Relaxed surfaces of LiRb2TlCl6 (Fm-3m)

Miller indices refer to the conventional cell with roughly a = 10.2 Å. A slab's termination, or an adsorbate's site, needn't be the most stable one. Unless it was free, the lattice is the bulk crystal's, which may come from another functional.

A (111) slab (36 Cl, 6 Li, 12 Rb and 6 Tl atoms), relaxed in r2SCAN+rVV10 with the first 38 atoms held:
60
Lattice="7.2052 0 0 0 12.4798 0 0 0 33.5491" pbc="T T F"
Rb 0 0 12.362
Cl 1.78 3.132 12.379
Cl 5.425 3.132 12.379
Cl 0 6.216 12.379
Rb 3.603 6.24 12.362
Cl 1.822 9.372 12.379
Cl 5.383 9.372 12.379
Cl 3.603 12.456 12.379
Li 0 4.16 13.833
Li 3.603 10.4 13.833
Cl 0 2.104 15.287
Rb 3.603 2.08 15.304
Cl 1.78 5.188 15.287
Cl 5.425 5.188 15.287
Rb 0 8.32 15.304
Cl 3.603 8.344 15.287
Cl 1.822 11.428 15.287
Cl 5.383 11.428 15.287
Tl 0 0 16.775
Tl 3.603 6.24 16.775
Rb 0 4.16 18.245
Rb 3.603 10.4 18.245
Cl 1.822 1.052 18.262
Cl 5.383 1.052 18.262
Cl 3.603 4.136 18.262
Cl 1.78 7.292 18.262
Cl 5.425 7.292 18.262
Cl 0 10.376 18.262
Li 3.603 2.08 19.716
Li 0 8.32 19.716
Rb 0 0 21.187
Cl 3.603 0.024 21.17
Cl 1.822 3.108 21.17
Cl 5.383 3.108 21.17
Rb 3.603 6.24 21.187
Cl 0 6.264 21.17
Cl 1.78 9.348 21.17
Cl 5.425 9.348 21.17
Li 0 12.466 8.608
Cl 0 10.333 9.153
Cl 1.844 1.005 9.268
Cl 5.361 1.005 9.268
Cl 3.603 4.17 9.454
Cl 1.866 7.25 9.458
Cl 5.339 7.25 9.458
Rb 0 4.316 9.674
Rb 3.603 10.207 9.692
Tl 0 8.267 10.804
Tl 3.603 2.116 10.864
Tl 0 4.213 22.745
Tl 3.603 10.364 22.685
Rb 3.603 2.273 23.857
Rb 0 8.164 23.875
Cl 1.866 5.229 24.091
Cl 5.339 5.229 24.091
Cl 3.603 8.31 24.096
Cl 1.844 11.475 24.282
Cl 5.361 11.475 24.282
Cl 0 2.147 24.396
Li 0 0.014 24.941

A (110) slab (18 Cl, 3 Li, 6 Rb and 3 Tl atoms), relaxed in r2SCAN+rVV10 with the first 14 atoms held:
30
Lattice="7.2052 0 0 0 10.1897 0 0 0 26.7498" pbc="T T F"
Cl 1.78 0 11.595
Cl 5.425 0 11.595
Cl 1.822 5.095 11.553
Cl 5.383 5.095 11.553
Li 0 0 13.375
Cl 0 2.518 13.375
Rb 3.603 2.547 13.375
Tl 0 5.095 13.375
Rb 3.603 7.642 13.375
Cl 0 7.672 13.375
Cl 1.78 0 15.155
Cl 5.425 0 15.155
Cl 1.822 5.095 15.197
Cl 5.383 5.095 15.197
Cl 1.679 0 8.047
Cl 5.526 0 8.047
Tl 3.603 0 9.611
Cl 3.603 2.715 9.736
Cl 3.603 7.474 9.736
Rb 0 2.265 9.908
Rb 0 7.925 9.908
Li 3.603 5.095 10.036
Li 3.603 5.095 16.713
Rb 0 2.265 16.841
Rb 0 7.925 16.841
Cl 3.603 2.715 17.014
Cl 3.603 7.474 17.014
Tl 3.603 0 17.139
Cl 1.679 0 18.703
Cl 5.526 0 18.703

A (210) slab (30 Cl, 5 Li, 10 Rb and 5 Tl atoms), relaxed in r2SCAN+rVV10 with the first 14 atoms held:
50
Lattice="10.1897 0 0 -5.0949 11.3924 0 0 0 27.319" pbc="T T F"
Cl 0 0.027 12.534
Rb -2.547 5.696 12.52
Rb 2.547 5.696 12.52
Cl 0 11.366 12.507
Cl 0 7.988 13.633
Li 0 2.278 13.66
Cl 2.518 2.278 13.66
Tl 5.095 2.278 13.66
Cl 7.672 2.278 13.66
Cl 5.095 7.961 13.686
Cl 0 4.53 14.785
Cl 5.095 4.584 14.812
Rb -2.547 10.253 14.799
Rb 2.547 10.253 14.799
Cl -0.2 2.23 7.901
Rb -2.498 8.164 8.352
Cl 7.585 4.778 8.846
Cl 2.723 4.054 8.912
Tl 0.059 4.359 9.021
Cl -0.264 10.529 8.996
Cl 5.217 10.253 9.152
Li 5.037 4.622 9.34
Cl 0.364 6.766 9.32
Rb 7.608 0.887 10.209
Cl 5.055 6.746 10.252
Rb 2.508 1.029 10.376
Li 0.001 9.439 10.965
Cl 5.252 3.275 11.26
Tl 5.051 9.078 11.388
Cl -0.05 3.598 11.457
Cl -2.469 8.953 11.489
Cl 2.451 9.093 11.451
Cl -2.626 6.997 15.83
Cl 0.05 0.959 15.862
Tl 0.044 6.871 15.931
Cl 2.644 6.857 15.868
Cl 4.938 1.282 16.059
Li 5.094 6.51 16.354
Rb 7.682 3.528 16.943
Rb 2.582 3.67 17.11
Cl 0.04 9.203 17.067
Cl 4.731 9.184 17.999
Li 0.058 11.327 17.979
Cl -0.123 5.697 18.167
Tl -0.059 0.198 18.298
Cl 5.359 5.421 18.323
Cl 7.467 0.503 18.407
Cl -2.49 11.171 18.473
Rb -2.597 7.785 18.967
Cl 0.2 2.327 19.418

A (211) slab (30 Cl, 5 Li, 10 Rb and 5 Tl atoms), relaxed in r2SCAN+rVV10 with the first 14 atoms held:
50
Lattice="7.2052 0 0 0 17.6491 0 0 0 26.3241" pbc="T T F"
Cl 1.78 7.337 12.11
Cl 5.425 7.337 12.11
Cl 1.822 16.195 12.134
Cl 5.383 16.195 12.134
Cl 0 4.429 13.138
Li 3.603 0 13.162
Rb 3.603 4.412 13.162
Tl 3.603 8.825 13.162
Cl 0 13.22 13.186
Rb 3.603 13.237 13.162
Cl 1.822 1.454 14.19
Cl 5.383 1.454 14.19
Cl 1.78 10.312 14.214
Cl 5.425 10.312 14.214
Cl 1.78 1.483 7.965
Cl 5.425 1.483 7.965
Cl 0 7.899 8.937
Tl 3.603 2.777 9.001
Cl 0 16.178 9.066
Rb 3.603 7.278 9.204
Rb 3.603 16.371 9.229
Li 3.603 11.979 9.586
Cl 1.89 4.523 9.884
Cl 5.316 4.523 9.884
Cl 1.767 13.134 9.908
Cl 5.439 13.134 9.908
Li 0 6.052 10.198
Cl 3.603 10.116 10.809
Rb 0 1.491 10.996
Tl 0 14.702 11.089
Cl 3.603 1.542 11.247
Rb 0 10.261 11.219
Rb 0 7.389 15.105
Cl 3.603 16.107 15.077
Tl 0 2.947 15.235
Rb 0 16.158 15.328
Cl 3.603 7.533 15.515
Li 0 11.597 16.126
Cl 1.767 4.515 16.416
Cl 5.439 4.515 16.416
Cl 1.89 13.126 16.44
Cl 5.316 13.126 16.44
Li 3.603 5.67 16.738
Rb 3.603 1.278 17.095
Rb 3.603 10.371 17.12
Cl 0 1.472 17.259
Tl 3.603 14.872 17.323
Cl 0 9.75 17.387
Cl 1.78 16.166 18.359
Cl 5.425 16.166 18.359

A (100) slab (18 Cl, 3 Li, 6 Rb and 3 Tl atoms), relaxed in r2SCAN+rVV10 with the first 10 atoms held:
30
Lattice="7.2052 0 0 0 7.2052 0 0 0 28.6668" pbc="T T F"
Cl 3.603 3.603 13.045
Cl 0 0 13.104
Rb 3.603 0 13.075
Rb 0 3.603 13.075
Li 0 0 15.622
Cl 1.78 1.78 15.622
Cl 5.425 1.78 15.622
Tl 3.603 3.603 15.622
Cl 1.78 5.425 15.622
Cl 5.425 5.425 15.622
Cl 3.603 3.603 7.8
Cl 0 0 7.917
Rb 3.603 0 8.303
Rb 0 3.603 8.303
Li 3.603 3.603 10.107
Tl 0 0 10.515
Cl 1.827 1.827 10.557
Cl 5.379 1.827 10.557
Cl 1.827 5.379 10.557
Cl 5.379 5.379 10.557
Cl 0 0 18.072
Cl 3.603 3.603 18.231
Rb 3.603 0 18.256
Rb 0 3.603 18.256
Tl 0 0 20.624
Li 3.603 3.603 20.647
Cl 1.785 1.785 20.812
Cl 5.42 1.785 20.812
Cl 1.785 5.42 20.812
Cl 5.42 5.42 20.812

A (111) slab (48 Cl, 8 Li, 16 Rb and 8 Tl atoms), relaxed in r2SCAN+rVV10 with the first 22 atoms held:
80
Lattice="7.2052 0 0 0 12.4798 0 0 0 39.4321" pbc="T T F"
Tl 0 0 16.775
Tl 3.603 6.24 16.775
Rb 0 4.16 18.245
Rb 3.603 10.4 18.245
Cl 1.822 1.052 18.262
Cl 5.383 1.052 18.262
Cl 3.603 4.136 18.262
Cl 1.78 7.292 18.262
Cl 5.425 7.292 18.262
Cl 0 10.376 18.262
Li 3.603 2.08 19.716
Li 0 8.32 19.716
Rb 0 0 21.187
Cl 3.603 0.024 21.17
Cl 1.822 3.108 21.17
Cl 5.383 3.108 21.17
Rb 3.603 6.24 21.187
Cl 0 6.264 21.17
Cl 1.78 9.348 21.17
Cl 5.425 9.348 21.17
Tl 0 4.16 22.658
Tl 3.603 10.4 22.658
Li 0 12.43 8.725
Cl 0 10.248 8.996
Cl 1.831 1.096 9.171
Cl 5.374 1.096 9.171
Cl 3.603 4.232 9.518
Cl 1.875 7.193 9.5
Cl 5.33 7.193 9.5
Rb 3.603 10.22 9.593
Rb 0 4.255 9.74
Tl 3.603 2.135 10.819
Tl 0 8.254 10.769
Cl 3.603 12.473 12.202
Cl 1.751 9.482 12.293
Cl 5.454 9.482 12.293
Cl 1.756 3.046 12.428
Cl 5.449 3.046 12.428
Rb 3.603 6.238 12.37
Rb 0 0.031 12.532
Cl 0 6.272 12.518
Li 0 4.188 13.802
Li 3.603 10.345 13.775
Cl 3.603 8.336 15.238
Cl 0 2.121 15.333
Rb 3.603 2.1 15.318
Cl 1.783 5.168 15.313
Cl 5.422 5.168 15.313
Rb 0 8.322 15.273
Cl 1.837 11.447 15.267
Cl 5.368 11.447 15.267
Cl 1.819 5.232 24.119
Cl 5.386 5.232 24.119
Rb 0 8.299 24.115
Cl 3.603 8.279 24.099
Cl 0 2.064 24.194
Rb 3.603 2.078 24.159
Cl 1.766 11.432 24.165
Cl 5.44 11.432 24.165
Li 3.603 6.212 25.63
Li 0 0.055 25.657
Cl 3.603 4.128 26.914
Rb 3.603 10.368 26.9
Cl 1.847 7.354 27.004
Cl 5.358 7.354 27.004
Cl 1.851 0.918 27.139
Cl 5.354 0.918 27.139
Rb 0 4.161 27.062
Cl 0 10.407 27.23
Tl 0 8.265 28.613
Tl 3.603 2.145 28.663
Rb 3.603 6.145 29.692
Rb 0 0.18 29.839
Cl 1.727 3.207 29.932
Cl 5.478 3.207 29.932
Cl 0 6.168 29.914
Cl 1.771 9.304 30.261
Cl 5.434 9.304 30.261
Cl 3.603 0.152 30.436
Li 3.603 10.45 30.708
